Relaxed surfaces of HfCa2O4 (Pbam)

Miller indices refer to the conventional cell with roughly a = 5.8 Å, b = 9.7 Å, c = 3.3 Å. A slab's termination, or an adsorbate's site, needn't be the most stable one. Unless it was free, the lattice is the bulk crystal's, which may come from another functional.

A (010) slab (8 Ca, 4 Hf and 16 O atoms), relaxed in r2SCAN:
28
Lattice="3.263 0 0 0 5.7093 0 0 0 33.6019" pbc="T T F"
O 0 1.032 7.634
Ca 1.632 2.371 7.867
O 1.632 4.361 8.958
Hf 0 5.679 9.367
O 1.632 1.25 9.918
Ca 1.632 3.237 11.242
O 0 4.913 11.295
O 0 2.063 12.444
Ca 1.632 0.379 12.524
O 1.632 4.148 13.884
Hf 0 2.848 14.347
O 1.632 1.556 14.784
Ca 1.632 5.333 16.111
O 0 3.649 16.245
O 0 0.794 17.357
Ca 1.632 2.478 17.491
O 1.632 4.41 18.818
Hf 0 5.702 19.255
O 1.632 1.293 19.718
Ca 1.632 3.234 21.078
O 0 4.918 21.158
O 0 2.058 22.306
Ca 1.632 0.382 22.36
O 1.632 4.105 23.684
Hf 0 2.825 24.235
O 1.632 1.506 24.644
Ca 1.632 5.225 25.735
O 0 3.887 25.968

A (110) slab (12 Ca, 6 Hf and 24 O atoms), relaxed in r2SCAN:
42
Lattice="3.263 0 0 0 11.3827 0 0 0 28.7141" pbc="T T F"
O 0 1.298 7.82
Ca 1.632 8.069 7.787
O 1.632 5.692 8.1
Ca 1.632 2.665 8.27
O 1.632 10.151 8.586
O 0 7.77 9.159
Hf 0 11.322 9.262
Hf 0 5.671 9.456
O 0 3.674 9.691
O 1.632 1.036 10.217
O 1.632 5.999 10.794
Ca 1.632 8.554 10.751
O 0 10.164 11.066
Ca 1.632 3.154 11.338
Ca 1.632 11.152 12.393
O 0 4.137 12.714
O 1.632 8.293 13.026
Ca 1.632 5.806 13.14
O 1.632 1.872 13.447
O 0 10.637 14.065
Hf 0 2.9 14.357
Hf 0 8.591 14.357
O 0 6.546 14.649
O 1.632 3.927 15.267
Ca 1.632 11.376 15.574
O 1.632 8.889 15.688
O 0 1.663 16
Ca 1.632 6.031 16.321
Ca 1.632 2.645 17.376
O 0 7.018 17.648
O 1.632 11.183 17.92
Ca 1.632 8.628 17.963
O 1.632 4.763 18.497
O 0 2.125 19.023
Hf 0 0.128 19.258
Hf 0 5.86 19.452
O 0 9.412 19.555
O 1.632 7.031 20.128
Ca 1.632 3.134 20.444
O 1.632 0.108 20.614
O 0 4.502 20.894
Ca 1.632 9.113 20.927
